Relaxed structures: Im-3m Mo(110) on F-43m GaAs(110)

6 cells of Mo(110) on 2 of GaAs(110), with [1-1-1] along [001]; the film is strained by +3.6% and +3.6% in the plane and −2.8% along its normal. The learned potential PET-MAD placed the film on the substrate, for up to three pairs of terminations. DFT then relaxed up to 6 Å on each side of the interface, with the rest of the substrate held and the rest of the film rigid, and the same atoms of each slab alone.

The interface (As24Ga24Mo36), relaxed in r2SCAN+rVV10:
84
Lattice="0 5.6497 0 -7.9899 0 0 0 0 50.4" pbc="T T F"
As -4.003 1.229 7.677
As -0.008 1.229 7.677
Ga -6 2.421 8.347
Ga -2.005 2.421 8.347
Ga -3.996 0.015 9.831
Ga -0.001 0.015 9.831
As -5.995 4.246 9.931
As -2 4.246 9.931
As -3.996 1.387 11.897
As -0.001 1.387 11.897
Ga -5.992 2.811 11.928
Ga -1.998 2.811 11.928
Ga -3.995 0 13.91
Ga 0 0 13.91
As -5.992 4.237 13.91
As -1.998 4.237 13.91
As -3.995 1.412 15.907
As 0 1.412 15.907
Ga -5.992 2.825 15.907
Ga -1.998 2.825 15.907
Ga -3.995 0 17.905
Ga 0 0 17.905
As -5.992 4.237 17.905
As -1.998 4.237 17.905
As -3.995 1.412 19.902
As 0 1.412 19.902
Ga -5.992 2.825 19.902
Ga -1.998 2.825 19.902
Ga -3.995 0 21.9
Ga 0 0 21.9
As -5.992 4.237 21.9
As -1.998 4.237 21.9
As -3.995 1.412 23.897
As 0 1.412 23.897
Ga -5.992 2.825 23.897
Ga -1.998 2.825 23.897
As -1.986 4.239 25.92
As -5.994 4.256 25.867
Ga -7.984 5.642 25.867
Ga -3.992 5.633 25.883
As -7.973 1.399 27.84
As -4.024 1.435 27.841
Ga -1.998 2.789 27.895
Ga -6.002 2.863 27.853
Ga -7.631 0.333 29.981
As -6.227 4.043 30.033
Ga -4.002 0.802 30.159
As -2.043 3.462 30.249
Mo -0.254 4.025 32.008
Mo -5.655 0.167 32.08
Mo -5.572 2.901 32.134
Mo -2.951 4.979 32.12
Mo -0.362 1.269 32.181
Mo -2.959 2.1 32.154
Mo -1.615 0.21 34.232
Mo -6.959 2.119 34.216
Mo -4.288 3.977 34.236
Mo -6.939 4.93 34.221
Mo -4.303 1.124 34.276
Mo -1.635 3.083 34.267
Mo -5.635 0.225 36.375
Mo -0.299 1.162 36.392
Mo -2.951 2.094 36.381
Mo -5.62 3.042 36.387
Mo -0.292 3.987 36.386
Mo -2.957 4.929 36.399
Mo -1.624 0.219 38.542
Mo -4.287 1.161 38.542
Mo -6.95 2.103 38.542
Mo -1.624 3.044 38.542
Mo -4.287 3.986 38.542
Mo -6.95 4.928 38.542
Mo -5.617 0.22 40.729
Mo -0.29 1.161 40.729
Mo -2.953 2.103 40.729
Mo -5.617 3.045 40.729
Mo -0.29 3.986 40.729
Mo -2.953 4.928 40.729
Mo -1.62 0.218 42.755
Mo -4.283 1.16 42.755
Mo -6.947 2.101 42.755
Mo -1.62 3.043 42.755
Mo -4.283 3.985 42.755
Mo -6.947 4.926 42.755

The strained slab of Im-3m Mo(110) alone (Mo36), relaxed in r2SCAN+rVV10:
36
Lattice="0 5.6497 0 -7.9899 0 0 0 0 24" pbc="T T F"
Mo -5.619 0.228 6.716
Mo -0.293 1.17 6.716
Mo -2.956 2.111 6.716
Mo -5.619 3.053 6.716
Mo -0.293 3.994 6.716
Mo -2.956 4.936 6.716
Mo -1.624 0.228 8.727
Mo -4.287 1.169 8.727
Mo -6.951 2.111 8.727
Mo -1.624 3.053 8.727
Mo -4.288 3.994 8.727
Mo -6.951 4.936 8.727
Mo -5.62 0.228 10.916
Mo -0.293 1.17 10.916
Mo -2.956 2.111 10.916
Mo -5.62 3.053 10.916
Mo -0.293 3.994 10.916
Mo -2.956 4.936 10.916
Mo -1.625 0.228 13.066
Mo -4.289 1.17 13.066
Mo -6.952 2.111 13.066
Mo -1.625 3.053 13.066
Mo -4.289 3.995 13.066
Mo -6.952 4.936 13.066
Mo -5.618 0.228 15.254
Mo -0.292 1.17 15.254
Mo -2.955 2.112 15.254
Mo -5.618 3.053 15.254
Mo -0.292 3.995 15.254
Mo -2.955 4.936 15.254
Mo -1.622 0.227 17.28
Mo -4.285 1.168 17.28
Mo -6.948 2.11 17.28
Mo -1.622 3.052 17.28
Mo -4.285 3.993 17.28
Mo -6.948 4.935 17.28
